Relaxed crystal structures

Ba2HfZrO6 (Fm-3m), relaxed in HSE06:
{"group": "Fm-3m", "cell": {"a": 8.367}, "sites": [["Ba", "8c", 0.25, 0.25, 0.25], ["Zr", "4a", 0, 0, 0], ["Hf", "4b", 0.5, 0.5, 0.5], ["O", "24e", 0.2505, 0, 0]]}

La2MgZrO6 (P21/c), relaxed in HSE06:
{"group": "P2_1/n", "cell": {"a": 5.652, "b": 5.781, "c": 8.079, "beta": 90.31}, "sites": [["La", "4e", 0.9878, 0.0453, 0.2512], ["Mg", "2b", 0.5, 0, 0], ["Zr", "2c", 0, 0.5, 0], ["O", "4e", 0.0992, 0.4665, 0.2483], ["O", "4e", 0.7058, 0.2972, 0.0513], ["O", "4e", 0.7032, 0.293, 0.4457]]}

BaLaScZrO6 (R3), relaxed in HSE06:
{"group": "R3", "cell": {"a": 5.828, "c": 14.368}, "sites": [["Ba", "3a", 0, 0, 0.25], ["La", "3a", 0, 0, 0.7339], ["Zr", "3a", 0, 0, 0.0031], ["Sc", "3a", 0, 0, 0.5016], ["O", "9b", 0.4487, -0.011, 0.2622], ["O", "9b", 0.585, -0.0033, 0.7565]]}

Ba2ThZrO6 (P21/c), relaxed in HSE06:
{"group": "P2_1/n", "cell": {"a": 6.166, "b": 6.144, "c": 8.661, "beta": 89.67}, "sites": [["Ba", "4e", 0.9934, 0.0127, 0.2489], ["Th", "2b", 0.5, 0, 0], ["Zr", "2c", 0, 0.5, 0], ["O", "4e", 0.071, 0.4908, 0.2385], ["O", "4e", 0.7459, 0.2761, 0.0385], ["O", "4e", 0.7214, 0.2571, 0.4613]]}

Sr2HfZrO6 (P21/c), relaxed in HSE06:
{"group": "P2_1/n", "cell": {"a": 5.772, "b": 5.815, "c": 8.178, "beta": 90.01}, "sites": [["Sr", "4e", 0.9937, 0.0285, 0.25], ["Hf", "2b", 0.5, 0, 0], ["Zr", "2c", 0, 0.5, 0], ["O", "4e", 0.0717, 0.4825, 0.2505], ["O", "4e", 0.7153, 0.2834, 0.0378], ["O", "4e", 0.7165, 0.2844, 0.4623]]}

Li2ZrO3 (C2/c), relaxed in HSE06:
{"group": "C2/c", "cell": {"a": 5.402, "b": 8.991, "c": 5.409, "beta": 112.74}, "sites": [["Li", "4e", 0, 0.4252, 0.25], ["Li", "4e", 0, 0.7401, 0.25], ["Zr", "4e", 0, 0.0909, 0.25], ["O", "4d", 0.25, 0.25, 0.5], ["O", "8f", 0.2711, 0.5753, 0.4841]]}

Li4HfZrO6 (C2), relaxed in HSE06:
{"group": "C2", "cell": {"a": 5.405, "b": 8.97, "c": 5.399, "beta": 112.88}, "sites": [["Li", "2a", 0, 0.4252, 0], ["Li", "2a", 0, 0.7402, 0], ["Li", "2b", 0, 0.5747, 0.5], ["Li", "2b", 0, 0.2607, 0.5], ["Zr", "2a", 0, 0.0911, 0], ["Hf", "2b", 0, 0.9093, 0.5], ["O", "4c", 0.2508, 0.2503, 0.2504], ["O", "4c", 0.2713, 0.5749, 0.2343], ["O", "4c", 0.7283, 0.4242, 0.2671]]}

Li2MgZrO4 (I-4m2), relaxed in HSE06:
{"group": "I-4m2", "cell": {"a": 4.192, "c": 9.003}, "sites": [["Li", "2b", 0, 0, 0.5], ["Li", "2d", 0, 0.5, 0.75], ["Mg", "2c", 0, 0.5, 0.25], ["Zr", "2a", 0, 0, 0], ["O", "4e", 0, 0, 0.2291], ["O", "4f", 0, 0.5, 0.0142]]}

Li2Mg3ZrO6 (C2/m), relaxed in HSE06:
{"group": "C2/m", "cell": {"a": 5.206, "b": 9.141, "c": 5.145, "beta": 108.11}, "sites": [["Zr", "2a", 0, 0, 0], ["Mg", "4g", 0, 0.3314, 0], ["Mg", "2d", 0, 0.5, 0.5], ["Li", "4h", 0, 0.176, 0.5], ["O", "4i", 0.7376, 0, 0.2369], ["O", "8j", 0.2468, 0.1616, 0.2385]]}

Li2Mg3ZrO6 (Fddd), relaxed in HSE06:
{"group": "Fddd", "origin": 2, "cell": {"a": 6.036, "b": 8.488, "c": 18.123}, "sites": [["Zr", "8a", 0.125, 0.125, 0.125], ["Mg", "8b", 0.125, 0.125, 0.625], ["Mg", "16g", 0.125, 0.125, 0.2927], ["Li", "16g", 0.125, 0.125, 0.7865], ["O", "16f", 0.125, 0.3728, 0.125], ["O", "32h", 0.1199, 0.3657, 0.2942]]}

Li2Mg3ZrO6 (C2/m), relaxed in HSE06:
{"group": "C2/m", "cell": {"a": 5.18, "b": 9.006, "c": 10.387, "beta": 108.55}, "sites": [["Zr", "4i", 0.2636, 0, 0.1269], ["Li", "8j", 0.2587, 0.3299, 0.1281], ["Mg", "4i", 0.761, 0, 0.3768], ["Mg", "8j", 0.7516, 0.3311, 0.3771], ["O", "2b", 0, 0.5, 0], ["O", "4g", 0, 0.1535, 0], ["O", "4i", 0.0231, 0, 0.2576], ["O", "8j", 0.504, 0.1619, 0.255], ["O", "2d", 0, 0.5, 0.5], ["O", "4h", 0, 0.1671, 0.5]]}

Li2Mg3ZrO6 (C2/m), relaxed in HSE06:
{"group": "C2/m", "cell": {"a": 5.201, "b": 8.987, "c": 5.213, "beta": 109.39}, "sites": [["Zr", "2a", 0, 0, 0], ["Li", "4g", 0, 0.3368, 0], ["Mg", "2d", 0, 0.5, 0.5], ["Mg", "4h", 0, 0.174, 0.5], ["O", "4i", 0.763, 0, 0.2535], ["O", "8j", 0.2474, 0.1609, 0.2595]]}
